Relaxed surfaces of BaSc4GeN3 (Cmcm)

Miller indices refer to the conventional cell with roughly a = 4.5 Å, b = 29.4 Å, c = 4.5 Å. A slab's termination, or an adsorbate's site, needn't be the most stable one. Unless it was free, the lattice is the bulk crystal's, which may come from another functional.

A (010) slab (2 Ba, 2 Ge, 6 N and 8 Sc atoms, net moment 1.7 μB), relaxed in r2SCAN:
18
Lattice="4.5074 0 0 0 4.5216 0 0 0 28.2588" pbc="T T F"
Ba 0 1.13 7.885
Ge 2.254 3.391 9.07
Sc 2.254 1.13 10.723
Sc 0 3.391 10.745
N 0 1.13 10.788
Sc 0 1.13 12.954
N 2.254 1.13 12.999
N 0 3.391 12.957
Sc 2.254 3.391 13.114
Sc 2.254 1.13 15.145
N 0 1.13 15.302
Sc 0 3.391 15.305
N 2.254 3.391 15.26
Sc 0 1.13 17.514
N 0 3.391 17.471
Sc 2.254 3.391 17.536
Ge 2.254 1.13 19.189
Ba 0 3.391 20.374

A (010) slab with BaGeNSc4 beyond the crystal's formula (8 Ba, 8 Ge, 22 N and 32 Sc atoms, net moment 7.4 μB), relaxed in r2SCAN:
70
Lattice="6.3845 0 0 0.0201 6.3844 0 0 0 43.5552" pbc="T T F"
Ba 4.003 3.99 7.839
Ba 0.801 0.798 7.859
Ge 3.993 0.798 9.14
Ge 0.811 3.99 9.141
N 0.801 0.798 10.827
Sc 2.34 2.332 10.791
Sc 5.656 2.332 10.778
Sc 2.35 5.649 10.778
Sc 5.666 5.648 10.791
N 2.412 2.404 12.968
N 5.589 2.399 13.014
N 2.417 5.582 13.014
N 5.594 5.576 12.968
Sc 0.801 0.798 13.05
Sc 3.993 0.798 13.144
Sc 0.811 3.99 13.144
Sc 4.003 3.99 13.105
Sc 5.6 2.388 15.193
Sc 2.405 5.593 15.193
N 0.801 0.798 15.316
N 3.993 0.798 15.299
Sc 2.399 2.392 15.349
N 0.811 3.99 15.299
N 4.003 3.99 15.299
Sc 5.606 5.589 15.349
N 2.403 2.396 17.507
N 5.603 5.585 17.507
Sc 0.801 0.798 17.564
Sc 3.993 0.798 17.57
Sc 0.811 3.99 17.57
Sc 4.003 3.99 17.558
Ge 5.593 2.395 19.283
Ge 2.412 5.586 19.283
Ba 2.402 2.395 20.391
Ba 5.603 5.586 20.391
Ba 5.595 2.395 23.164
Ba 2.411 5.586 23.164
Ge 2.401 2.395 24.272
Ge 5.605 5.586 24.272
Sc 0.801 0.798 25.985
Sc 3.993 0.798 25.992
N 5.595 2.396 26.048
Sc 0.811 3.99 25.997
Sc 4.003 3.99 25.985
N 2.41 5.585 26.048
N 3.993 0.798 28.239
Sc 5.592 2.392 28.206
Sc 2.414 5.589 28.206
N 0.801 0.798 28.256
N 0.811 3.99 28.256
N 4.003 3.99 28.256
Sc 2.408 2.388 28.362
Sc 5.598 5.593 28.362
Sc 0.801 0.798 30.411
Sc 4.003 3.99 30.411
Sc 3.993 0.798 30.505
N 2.397 2.399 30.541
Sc 0.811 3.99 30.451
N 5.609 5.582 30.541
N 5.604 2.404 30.587
N 2.402 5.576 30.587
N 3.993 0.798 32.728
Sc 2.464 2.332 32.778
Sc 5.532 2.332 32.764
Sc 2.474 5.648 32.764
Sc 5.542 5.649 32.778
Ge 0.801 0.798 34.415
Ge 4.003 3.99 34.414
Ba 3.993 0.798 35.697
Ba 0.811 3.99 35.716

A (010) slab with Ba2 beyond the crystal's formula (6 Ba, 4 Ge, 12 N and 16 Sc atoms, net moment 3 μB), relaxed in r2SCAN:
38
Lattice="4.5074 0 0 0 9.0432 0 0 0 33.9341" pbc="T T F"
Ba 0 3.465 8.125
Ba 2.254 1.004 10.731
Ba 2.254 5.779 10.738
Ge 0 3.382 11.718
Ge 0 7.914 12.061
Sc 2.254 3.39 13.547
Sc 0 1.186 13.564
N 2.254 1.157 13.631
Sc 0 5.596 13.561
N 2.254 5.625 13.625
Sc 2.254 7.914 13.625
N 0 1.132 15.842
Sc 2.254 1.148 15.795
N 2.254 3.391 15.797
Sc 2.254 5.635 15.792
N 0 5.65 15.826
N 2.254 7.913 15.791
Sc 0 7.913 15.947
Sc 0 3.391 15.957
Sc 0 1.13 17.987
Sc 0 5.652 17.977
N 2.254 1.13 18.143
N 0 3.393 18.108
Sc 2.254 3.408 18.143
N 2.254 5.652 18.137
N 0 7.911 18.092
Sc 2.254 7.895 18.14
Sc 2.254 1.13 20.309
N 2.254 3.418 20.309
N 2.254 7.886 20.303
Sc 0 3.447 20.373
Sc 2.254 5.653 20.387
Sc 0 7.857 20.37
Ge 0 1.129 21.873
Ge 0 5.661 22.216
Ba 2.254 3.264 23.196
Ba 2.254 8.039 23.203
Ba 0 5.578 25.809
